Relaxed structures: Sr2Sb2O2Se3

In Sr2Sb2O2Se3, every Sb atom was replaced by P, As or Bi. Each began in the structure of Sr2Sb2O2Se3, and the atoms and the lattice relaxed within its symmetry.

Sr2Sb2O2Se3 (C2/m), relaxed in HSE06 (VASP):
{"group": "C2/m", "cell": {"a": 13.444, "b": 4.022, "c": 9.611, "beta": 123.93}, "sites": [["O", "4i", 0.1859, 0.5, 0.3446], ["Sb", "4i", 0.191, 0.5, 0.1447], ["Se", "2a", 0, 0, 0], ["Se", "4i", 0.1335, 0.5, 0.7048], ["Sr", "4i", 0.1019, 0, 0.3932]]}

Sr2P2O2Se3 (C2/m), unstable to distortion according to a learned potential, relaxed in PBEsol (VASP):
{"group": "C2/m", "cell": {"a": 13.088, "b": 3.809, "c": 9.353, "beta": 126.47}, "sites": [["O", "4i", 0.1823, 0.5, 0.336], ["P", "4i", 0.1799, 0.5, 0.1634], ["Se", "2a", 0, 0, 0], ["Se", "4i", 0.1487, 0.5, 0.7147], ["Sr", "4i", 0.0846, 0, 0.3859]]}

Sr2P2O2Se3 (C2/m), unstable to distortion according to a learned potential, relaxed in r2SCAN (VASP):
{"group": "C2/m", "cell": {"a": 13.227, "b": 3.856, "c": 9.426, "beta": 126.2}, "sites": [["O", "4i", 0.1825, 0.5, 0.3355], ["P", "4i", 0.1811, 0.5, 0.1673], ["Se", "2a", 0, 0, 0], ["Se", "4i", 0.1485, 0.5, 0.7126], ["Sr", "4i", 0.0834, 0, 0.3843]]}

Sr2As2O2Se3 (C2/m), unstable to distortion according to a learned potential, relaxed in PBEsol (VASP):
{"group": "C2/m", "cell": {"a": 13.127, "b": 3.875, "c": 9.288, "beta": 124.95}, "sites": [["As", "4i", 0.1838, 0.5, 0.1493], ["O", "4i", 0.1852, 0.5, 0.3427], ["Se", "2a", 0, 0, 0], ["Se", "4i", 0.1427, 0.5, 0.722], ["Sr", "4i", 0.0941, 0, 0.392]]}

Sr2As2O2Se3 (C2/m), held on the lattice of Sr2Sb2O2Se3, relaxed in HSE06 (VASP):
{"group": "C2/m", "cell": {"a": 13.438, "b": 4.021, "c": 9.607, "beta": 123.93}, "sites": [["As", "4i", 0.1869, 0.5, 0.1646], ["O", "4i", 0.1817, 0.5, 0.3426], ["Se", "2a", 0, 0, 0], ["Se", "4i", 0.1481, 0.5, 0.7088], ["Sr", "4i", 0.0949, 0, 0.388]]}

Sr2As2O2Se3 (C2/m), held on the lattice of Sr2Sb2O2Se3, relaxed in PBEsol (VASP):
{"group": "C2/m", "cell": {"a": 13.276, "b": 4.004, "c": 9.411, "beta": 123.51}, "sites": [["As", "4i", 0.1854, 0.5, 0.1577], ["O", "4i", 0.1829, 0.5, 0.3448], ["Se", "2a", 0, 0, 0], ["Se", "4i", 0.1458, 0.5, 0.7151], ["Sr", "4i", 0.0968, 0, 0.392]]}

Sr2As2O2Se3 (C2/m), held on the lattice of Sr2Sb2O2Se3, relaxed in r2SCAN (VASP):
{"group": "C2/m", "cell": {"a": 13.401, "b": 4.035, "c": 9.574, "beta": 123.53}, "sites": [["As", "4i", 0.1873, 0.5, 0.1636], ["O", "4i", 0.1828, 0.5, 0.3435], ["Se", "2a", 0, 0, 0], ["Se", "4i", 0.1451, 0.5, 0.7091], ["Sr", "4i", 0.095, 0, 0.3889]]}
